Relaxed structures from a DFT study of these cases, among others:
- the reaction ScBr2* + F* + HBr(g) → ScBr3* + HF(g) at a top Sc atom (originally bonded to 5 F) on ScF3(100) at its fivefold site
- the reaction ScBr3* → Sc vacancy + ScBr3(g) at a top Sc atom (originally bonded to 5 F) on ScF3(100) at its fivefold site
- the reaction Sc* + 3 F* → Sc vacancy + ScF3(g) at a top Sc atom (originally bonded to 5 F) on ScF3(100) at its fivefold site
- the reaction Sc* + 3 F* + 3 HBr(g) → Sc vacancy + ScBr3(g) + 3 HF(g) at a top Sc atom (originally bonded to 5 F) on ScF3(100) at its fivefold site
- the etch reaction ScF3(s) + 3 HBr(g) → ScBr3(g) + 3 HF(g) of bulk ScF3 (Pm-3m)
- the reaction ScBr2* + F* + SiBr4(g) → ScBr3* + SiFBr3(g) at a top Sc atom (originally bonded to 5 F) on ScF3(100) at its fivefold site
- the reaction Sc* + 3 F* + 3 SiBr4(g) → Sc vacancy + ScBr3(g) + 3 SiFBr3(g) at a top Sc atom (originally bonded to 5 F) on ScF3(100) at its fivefold site
- a top Sc atom (originally bonded to 5 F) carrying 2 Br (the surface has 2 F fewer) on ScF3(100) at its fivefold site

They can include metastable forms and reference structures, such as a clean host or a free molecule. Learned potentials proposed many of the starting structures, and made any amorphous part.

A slab (3 Br, 87 F and 30 Sc atoms), relaxed in r2SCAN+rVV10 with the first 35 atoms held:
120
Lattice="12.7155 0 0 0 12.7155 0 0 0 32.5" pbc="T T F"
F 8.837 1.39 6.002
F 1.21 3.934 6.002
F 6.298 6.477 6
F 11.379 9.02 6.001
F 3.749 11.561 6.002
Sc 8.912 1.263 7.825
Sc 1.282 3.806 7.824
Sc 6.368 6.349 7.822
Sc 11.455 8.892 7.823
Sc 3.825 11.435 7.824
F 10.866 0.598 7.906
F 0.639 1.844 7.917
F 3.237 3.141 7.907
F 5.725 4.387 7.915
F 8.323 5.684 7.906
F 10.812 6.931 7.918
F 0.694 8.227 7.903
F 3.183 9.474 7.919
F 5.78 10.771 7.904
F 8.268 12.017 7.918
F 4.487 0.663 8.087
F 6.963 1.904 8.101
F 9.573 3.205 8.089
F 12.049 4.447 8.099
F 1.943 5.748 8.091
F 4.419 6.989 8.096
F 7.029 8.292 8.088
F 9.506 9.533 8.1
F 12.117 10.835 8.087
F 1.877 12.076 8.102
Sc 0.005 0.001 8.293
Sc 5.091 2.544 8.293
Sc 10.177 5.087 8.293
Sc 2.548 7.63 8.292
Sc 7.634 10.173 8.293
F 8.976 1.125 10.046
F 1.335 3.708 9.981
F 6.433 6.183 9.977
F 11.491 8.794 9.98
F 3.912 11.362 9.967
F 12.625 0.216 10.198
F 5.053 2.674 10.208
F 9.988 5.232 10.194
F 2.487 7.723 10.204
F 7.601 10.367 10.203
F 12.038 4.428 11.811
F 6.969 8.277 11.829
F 12.047 10.847 11.82
Sc 6.383 6.354 11.922
Sc 3.812 11.437 11.917
F 1.897 12.038 11.944
Sc 8.899 1.269 12.022
F 6.964 1.846 11.96
F 9.496 3.191 11.958
Sc 1.254 3.801 11.952
F 4.464 6.95 12.012
Sc 11.464 8.909 11.954
F 4.402 0.656 12.097
F 3.194 3.205 12.097
F 1.909 5.717 12.069
F 10.838 6.982 12.105
F 3.232 9.521 12.114
F 9.511 9.488 12.094
F 0.689 1.877 12.215
Sc 5.092 2.546 12.242
Sc 10.188 5.073 12.222
F 0.657 8.272 12.183
Sc 7.622 10.156 12.224
F 5.737 10.864 12.164
Sc 12.714 12.696 12.248
F 10.81 0.663 12.326
F 5.762 4.453 12.254
F 8.284 5.759 12.269
Sc 2.56 7.615 12.256
F 8.31 12.048 12.298
F 0.816 3.994 13.948
F 6.38 6.594 14.019
F 11.56 9.327 13.953
F 3.742 11.446 14.001
F 8.75 1.548 14.125
F 5.445 2.412 14.209
F 10.208 4.678 14.19
F 2.708 7.611 14.202
F 7.362 9.685 14.151
F 0.195 12.44 14.182
F 3.086 3.242 14.739
F 10.974 7 14.764
F 7.998 11.97 15.146
F 10.718 0.309 15.744
Sc 1.397 3.74 15.822
Sc 11.428 8.72 15.834
Sc 6.435 6.413 15.919
F 9.476 9.35 15.892
Sc 3.772 11.451 15.914
F 4.053 0.742 15.99
Sc 8.861 0.876 15.979
F 0.657 1.875 15.993
Sc 4.565 2.736 15.995
Sc 10.478 5.514 16.011
F 0.613 8.112 16.027
F 5.597 4.565 16.089
F 2.167 5.59 16.062
F 8.397 5.904 16.1
Sc 7.647 10.194 16.079
F 12.343 4.758 16.247
F 3.244 9.561 16.16
F 4.613 7.063 16.273
Sc 2.58 7.578 16.319
F 12.045 10.581 16.339
F 5.689 10.891 16.287
Sc 12.671 12.583 16.289
F 1.911 11.912 16.401
F 6.994 8.285 16.503
Br 9.876 3.111 17.143
F 2.977 3.191 17.14
F 10.837 7.164 17.145
Br 6.635 1.73 17.314
Br 8.721 11.623 18.017
F 12.416 0.188 18.071
F 2.502 7.605 18.152

A slab (3 Br, 87 F and 30 Sc atoms), relaxed in r2SCAN+rVV10 with the first 35 atoms held:
120
Lattice="12.7155 0 0 0 12.7155 0 0 0 32.5" pbc="T T F"
F 8.837 1.39 6.002
F 1.21 3.934 6.002
F 6.298 6.477 6
F 11.379 9.02 6.001
F 3.749 11.561 6.002
Sc 8.912 1.263 7.825
Sc 1.282 3.806 7.824
Sc 6.368 6.349 7.822
Sc 11.455 8.892 7.823
Sc 3.825 11.435 7.824
F 10.866 0.598 7.906
F 0.639 1.844 7.917
F 3.237 3.141 7.907
F 5.725 4.387 7.915
F 8.323 5.684 7.906
F 10.812 6.931 7.918
F 0.694 8.227 7.903
F 3.183 9.474 7.919
F 5.78 10.771 7.904
F 8.268 12.017 7.918
F 4.487 0.663 8.087
F 6.963 1.904 8.101
F 9.573 3.205 8.089
F 12.049 4.447 8.099
F 1.943 5.748 8.091
F 4.419 6.989 8.096
F 7.029 8.292 8.088
F 9.506 9.533 8.1
F 12.117 10.835 8.087
F 1.877 12.076 8.102
Sc 0.005 0.001 8.293
Sc 5.091 2.544 8.293
Sc 10.177 5.087 8.293
Sc 2.548 7.63 8.292
Sc 7.634 10.173 8.293
F 9.022 1.242 10.044
F 1.346 3.701 9.987
F 6.434 6.297 9.986
F 11.494 8.835 9.963
F 3.953 11.347 9.98
F 12.585 0.174 10.202
F 4.98 2.532 10.199
F 10.015 5.162 10.202
F 2.506 7.762 10.204
F 7.526 10.256 10.211
F 12.071 4.496 11.82
F 1.93 12.153 11.828
F 5.641 4.45 11.926
Sc 11.457 8.906 11.915
Sc 3.818 11.457 11.925
Sc 8.905 1.271 12.024
F 7.015 1.971 11.966
Sc 1.266 3.83 11.959
F 1.998 5.718 12.031
Sc 6.372 6.342 11.96
F 7.063 8.257 12.048
F 12.117 10.817 11.993
F 8.231 12.092 12.019
F 4.525 0.622 12.125
F 3.152 3.096 12.149
F 10.776 7.032 12.081
F 4.491 7.095 12.068
F 0.625 8.233 12.129
F 9.547 9.579 12.084
Sc 0.023 0.006 12.222
F 0.604 1.922 12.246
Sc 5.098 2.558 12.235
F 9.594 3.165 12.247
F 8.27 5.692 12.217
F 3.124 9.589 12.173
Sc 7.628 10.185 12.248
F 10.813 0.598 12.297
Sc 10.199 5.097 12.256
Sc 2.56 7.643 12.26
F 5.69 10.751 12.271
F 0.892 4.07 13.957
F 6.195 5.96 13.968
F 11.473 8.987 13.999
F 3.621 11.615 14.018
F 8.639 1.181 14.132
F 0.459 12.377 14.146
F 5.452 2.512 14.21
F 10.435 5.25 14.193
F 2.531 7.67 14.21
F 7.773 10.562 14.213
F 6.895 8.238 14.745
F 3.218 3.518 14.79
F 10.931 0.429 15.145
F 0.841 1.883 15.81
F 9.851 3.135 15.788
Sc 1.458 3.852 15.843
Sc 6.434 6.536 15.839
Sc 11.443 8.922 15.911
Sc 3.77 11.577 15.92
Sc 9.307 1.273 15.99
Sc 4.66 2.895 16.031
F 8.304 5.802 16.005
F 9.431 9.172 15.987
Sc 7.441 9.702 16.002
Sc 12.707 0.061 16.067
F 4.262 0.818 16.14
F 4.578 7.282 16.091
F 5.616 10.74 16.112
F 2.04 5.738 16.168
F 0.615 8.388 16.159
F 3.111 9.737 16.151
F 12.302 4.437 16.342
F 5.441 4.75 16.268
Sc 10.308 5.09 16.301
F 10.994 7.043 16.346
Sc 2.592 7.713 16.331
F 11.992 10.83 16.323
F 1.895 12.122 16.507
F 6.992 8.114 17.148
Br 7.06 2.268 17.155
F 2.991 3.199 17.151
Br 8.482 11.756 17.322
Br 11.304 1.148 18.012
F 10.005 4.877 18.092
F 2.593 7.767 18.166

A slab (3 Br, 87 F and 30 Sc atoms), relaxed in r2SCAN+rVV10 with the first 35 atoms held:
120
Lattice="12.7155 0 0 0 12.7155 0 0 0 32.5" pbc="T T F"
F 8.837 1.39 6.002
F 1.21 3.934 6.002
F 6.298 6.477 6
F 11.379 9.02 6.001
F 3.749 11.561 6.002
Sc 8.912 1.263 7.825
Sc 1.282 3.806 7.824
Sc 6.368 6.349 7.822
Sc 11.455 8.892 7.823
Sc 3.825 11.435 7.824
F 10.866 0.598 7.906
F 0.639 1.844 7.917
F 3.237 3.141 7.907
F 5.725 4.387 7.915
F 8.323 5.684 7.906
F 10.812 6.931 7.918
F 0.694 8.227 7.903
F 3.183 9.474 7.919
F 5.78 10.771 7.904
F 8.268 12.017 7.918
F 4.487 0.663 8.087
F 6.963 1.904 8.101
F 9.573 3.205 8.089
F 12.049 4.447 8.099
F 1.943 5.748 8.091
F 4.419 6.989 8.096
F 7.029 8.292 8.088
F 9.506 9.533 8.1
F 12.117 10.835 8.087
F 1.877 12.076 8.102
Sc 0.005 0.001 8.293
Sc 5.091 2.544 8.293
Sc 10.177 5.087 8.293
Sc 2.548 7.63 8.292
Sc 7.634 10.173 8.293
F 8.985 1.133 10.048
F 1.34 3.712 9.991
F 6.439 6.212 9.974
F 11.515 8.787 9.973
F 3.941 11.349 9.963
F 12.585 0.24 10.188
F 5.036 2.661 10.209
F 10.017 5.217 10.196
F 2.458 7.716 10.207
F 7.549 10.358 10.205
F 12.18 10.814 11.805
F 1.937 12.164 11.819
F 7.018 1.963 11.947
F 12.096 4.55 11.868
Sc 6.379 6.358 11.922
F 7.06 8.251 11.937
Sc 11.456 8.914 11.943
Sc 3.813 11.441 11.911
Sc 8.917 1.276 12.027
F 9.627 3.161 11.972
Sc 1.27 3.803 11.963
F 4.486 7.052 11.991
F 9.544 9.599 11.998
F 4.517 0.621 12.102
F 3.167 3.09 12.132
F 2.006 5.686 12.105
F 10.725 7.028 12.104
F 3.119 9.562 12.114
F 0.586 1.91 12.203
Sc 5.109 2.545 12.247
F 5.664 4.482 12.217
Sc 10.196 5.083 12.223
F 0.613 8.18 12.226
F 5.69 10.764 12.21
Sc 0.019 12.697 12.201
F 10.799 0.546 12.303
F 8.254 5.658 12.25
Sc 2.554 7.623 12.264
Sc 7.629 10.175 12.253
F 8.218 12.107 12.315
F 11.48 9.394 13.928
F 0.906 3.91 13.984
F 6.348 6.508 14.005
F 3.596 11.515 13.988
F 8.772 1.559 14.129
F 0.447 12.404 14.137
F 5.492 2.415 14.211
F 10.264 4.715 14.189
F 2.721 7.633 14.209
F 7.551 9.931 14.193
F 11.118 7.052 14.737
F 3.222 3.36 14.797
F 11.061 0.767 15.155
Sc 11.467 8.774 15.814
F 8.577 11.981 15.771
Sc 1.505 3.774 15.861
Sc 6.482 6.397 15.907
Sc 3.763 11.504 15.897
F 4.037 0.79 16.004
Sc 9.266 1.091 15.99
Sc 4.687 2.73 16.032
Sc 10.563 5.585 15.992
F 8.481 6.014 15.99
F 0.75 1.872 16.136
F 2.168 5.634 16.114
F 0.665 8.203 16.055
F 9.577 9.393 16.114
F 5.672 10.994 16.093
Sc 12.689 12.655 16.082
F 5.732 4.515 16.186
F 12.393 4.716 16.228
F 4.625 7.009 16.247
F 3.24 9.619 16.175
F 12.156 10.691 16.155
Sc 2.629 7.625 16.332
Sc 7.672 10.197 16.286
F 6.975 8.253 16.381
F 1.878 12.017 16.506
F 10.944 7.2 17.131
Br 6.796 1.512 17.193
F 3.078 3.199 17.175
Br 9.741 3.417 17.269
Br 10.916 0.148 18.051
F 7.683 10.504 18.089
F 2.565 7.658 18.165

A slab (3 Br, 87 F and 30 Sc atoms), relaxed in r2SCAN+rVV10 with the first 35 atoms held:
120
Lattice="12.7155 0 0 0 12.7155 0 0 0 32.5" pbc="T T F"
F 8.837 1.39 6.002
F 1.21 3.934 6.002
F 6.298 6.477 6
F 11.379 9.02 6.001
F 3.749 11.561 6.002
Sc 8.912 1.263 7.825
Sc 1.282 3.806 7.824
Sc 6.368 6.349 7.822
Sc 11.455 8.892 7.823
Sc 3.825 11.435 7.824
F 10.866 0.598 7.906
F 0.639 1.844 7.917
F 3.237 3.141 7.907
F 5.725 4.387 7.915
F 8.323 5.684 7.906
F 10.812 6.931 7.918
F 0.694 8.227 7.903
F 3.183 9.474 7.919
F 5.78 10.771 7.904
F 8.268 12.017 7.918
F 4.487 0.663 8.087
F 6.963 1.904 8.101
F 9.573 3.205 8.089
F 12.049 4.447 8.099
F 1.943 5.748 8.091
F 4.419 6.989 8.096
F 7.029 8.292 8.088
F 9.506 9.533 8.1
F 12.117 10.835 8.087
F 1.877 12.076 8.102
Sc 0.005 0.001 8.293
Sc 5.091 2.544 8.293
Sc 10.177 5.087 8.293
Sc 2.548 7.63 8.292
Sc 7.634 10.173 8.293
F 9 1.132 9.998
F 1.346 3.694 9.992
F 6.395 6.183 9.976
F 11.473 8.758 9.98
F 3.931 11.332 9.967
F 12.589 0.214 10.193
F 5.026 2.69 10.206
F 10.088 5.342 10.189
F 2.498 7.728 10.212
F 7.565 10.311 10.214
F 9.657 3.173 11.82
F 7.065 8.245 11.843
F 1.925 12.151 11.837
F 7.02 1.997 11.896
F 12.113 4.542 11.865
Sc 6.385 6.357 11.924
Sc 11.446 8.896 11.933
F 12.144 10.799 11.857
Sc 3.81 11.444 11.913
Sc 8.91 1.292 11.964
Sc 1.276 3.802 11.965
F 4.52 0.621 12.055
F 3.17 3.084 12.134
F 2.011 5.69 12.079
F 4.489 7.059 12.067
F 9.545 9.601 12.079
F 0.587 1.902 12.234
Sc 5.11 2.546 12.241
Sc 10.204 5.072 12.224
F 8.255 5.638 12.196
F 0.615 8.194 12.165
F 3.117 9.568 12.16
F 5.681 10.751 12.239
F 8.128 12.128 12.166
Sc 0.002 12.697 12.203
F 10.781 0.539 12.273
F 5.653 4.486 12.269
F 10.751 7.033 12.284
Sc 2.554 7.624 12.273
Sc 7.613 10.157 12.279
F 8.88 1.824 13.99
F 0.993 3.937 13.992
F 6.432 6.522 14.004
F 11.536 9.24 13.979
F 3.637 11.577 13.998
F 0.404 12.309 14.128
F 5.512 2.304 14.195
F 10.332 4.825 14.161
F 2.583 7.646 14.233
F 7.409 9.581 14.18
F 3.306 3.317 14.802
Br 9.314 11.69 15.007
F 11.39 1.242 15.08
F 11.16 7.013 15.558
Sc 9.529 1.474 15.831
Sc 1.582 3.767 15.876
Sc 6.487 6.293 15.905
Sc 11.537 8.94 15.879
Sc 3.835 11.459 15.898
Sc 0.063 0.058 16.048
Sc 4.751 2.662 16.029
F 8.385 5.712 16.034
F 5.736 10.862 16.036
F 1.058 1.816 16.131
F 4.612 6.962 16.149
F 4.207 0.708 16.181
F 5.709 4.454 16.189
Sc 10.494 5.213 16.24
F 2.108 5.66 16.159
F 3.288 9.592 16.177
F 12.406 4.369 16.32
F 0.677 8.324 16.276
Sc 7.686 9.97 16.259
F 12.176 10.819 16.279
F 9.814 3.312 16.404
Sc 2.649 7.619 16.364
F 9.62 9.075 16.418
F 1.94 11.997 16.432
F 7.006 8.088 16.579
Br 7.112 1.589 17.027
F 3.193 3.217 17.184
F 7.759 10.717 17.92
Br 11.033 0.607 17.973
F 10.472 5.818 17.975
F 2.713 7.646 18.195

A molecule (3 Br and 1 Sc atoms), relaxed in r2SCAN+rVV10:
4
pbc="F F F"
Sc 0.001 0 -0.001
Br 1.247 -0.838 -1.902
Br -2.361 -0.49 0.211
Br 1.113 1.327 1.691
